Relaxed surfaces of Ta2Mo2O11 (R-3m)

Miller indices refer to the conventional cell with roughly a = 5.6 Å, c = 24.9 Å. A slab's termination, or an adsorbate's site, needn't be the most stable one. Unless it was free, the lattice is the bulk crystal's, which may come from another functional.

A (0001) slab (2 Mo, 11 O and 2 Ta atoms), relaxed in r2SCAN:
15
Lattice="5.6454 0 0 -2.8227 4.8891 0 0 0 24.0952" pbc="T T F"
O 0 0 7.472
Mo 0 0 9.15
O 0 1.688 9.755
O -1.361 4.045 9.755
O 1.361 4.045 9.755
Ta 0 3.259 11.052
O 2.823 0 12.048
O -1.411 2.445 12.048
O 1.411 2.445 12.048
Ta 2.823 1.63 13.043
O 1.462 0.844 14.34
O 4.184 0.844 14.34
O 2.823 3.201 14.34
Mo 0 0 14.945
O 0 0 16.623

A (0001) slab with OH added as an adsorbate (1 H, 2 Mo, 12 O and 2 Ta atoms, net moment 1 μB), relaxed in r2SCAN with the first 10 atoms held:
17
Lattice="5.6454 0 0 -2.8227 4.8891 0 0 0 24.0952" pbc="T T F"
O 0 0 6.222
Mo 0 0 7.9
O 0 1.688 8.505
O -1.361 4.045 8.505
O 1.361 4.045 8.505
Ta 0 3.259 9.802
O 2.823 0 10.798
O -1.411 2.445 10.798
O 1.411 2.445 10.798
Ta 2.823 1.63 11.793
O 4.241 0.751 12.996
O 1.423 0.935 13.094
O 2.739 3.16 13.149
Mo 0.047 0.017 13.763
O -1.098 3.492 14.34
H -1.4 2.89 15.043
O 5.459 0.277 15.414

A (0001) slab with OH added as an adsorbate (1 H, 2 Mo, 12 O and 2 Ta atoms, net moment 1 μB), relaxed in r2SCAN with the first 10 atoms held:
17
Lattice="5.6454 0 0 -2.8227 4.8891 0 0 0 24.0952" pbc="T T F"
O 0 0 6.222
Mo 0 0 7.9
O 0 1.688 8.505
O -1.361 4.045 8.505
O 1.361 4.045 8.505
Ta 0 3.259 9.802
O 2.823 0 10.798
O -1.411 2.445 10.798
O 1.411 2.445 10.798
Ta 2.823 1.63 11.793
O 1.402 0.588 12.955
O 2.453 3.25 12.968
O 4.111 1.026 13.216
Mo 0.012 0.58 14.056
O 0.344 1.902 15.041
H 2.28 3.327 15.108
O 2.753 4.136 15.364

A (0001) slab (2 Mo, 11 O and 2 Ta atoms), relaxed in HSE06+D4 with the first 10 atoms held:
15
Lattice="5.6454 0 0 -2.8227 4.8891 0 0 0 24.0952" pbc="T T F"
O 0 0 6.222
Mo 0 0 7.9
O 0 1.688 8.505
O -1.361 4.045 8.505
O 1.361 4.045 8.505
Ta 0 3.259 9.802
O 2.823 0 10.798
O -1.411 2.445 10.798
O 1.411 2.445 10.798
Ta 2.823 1.63 11.793
O 1.454 0.84 13.074
O 4.191 0.84 13.074
O 2.823 3.21 13.074
Mo 0 0 13.668
O 0 0 15.331

A (0001) slab with OH added as an adsorbate (1 H, 2 Mo, 12 O and 2 Ta atoms, net moment 1 μB), relaxed in HSE06+D4 with the first 10 atoms held:
17
Lattice="5.6454 0 0 -2.8227 4.8891 0 0 0 24.0952" pbc="T T F"
O 0 0 6.222
Mo 0 0 7.9
O 0 1.688 8.505
O -1.361 4.045 8.505
O 1.361 4.045 8.505
Ta 0 3.259 9.802
O 2.823 0 10.798
O -1.411 2.445 10.798
O 1.411 2.445 10.798
Ta 2.823 1.63 11.793
O 4.265 0.737 12.966
O 1.435 0.901 13.082
O 2.796 3.146 13.153
Mo -2.776 4.88 13.716
O -0.992 3.464 14.391
H -1.309 2.867 15.09
O 5.461 0.221 15.359
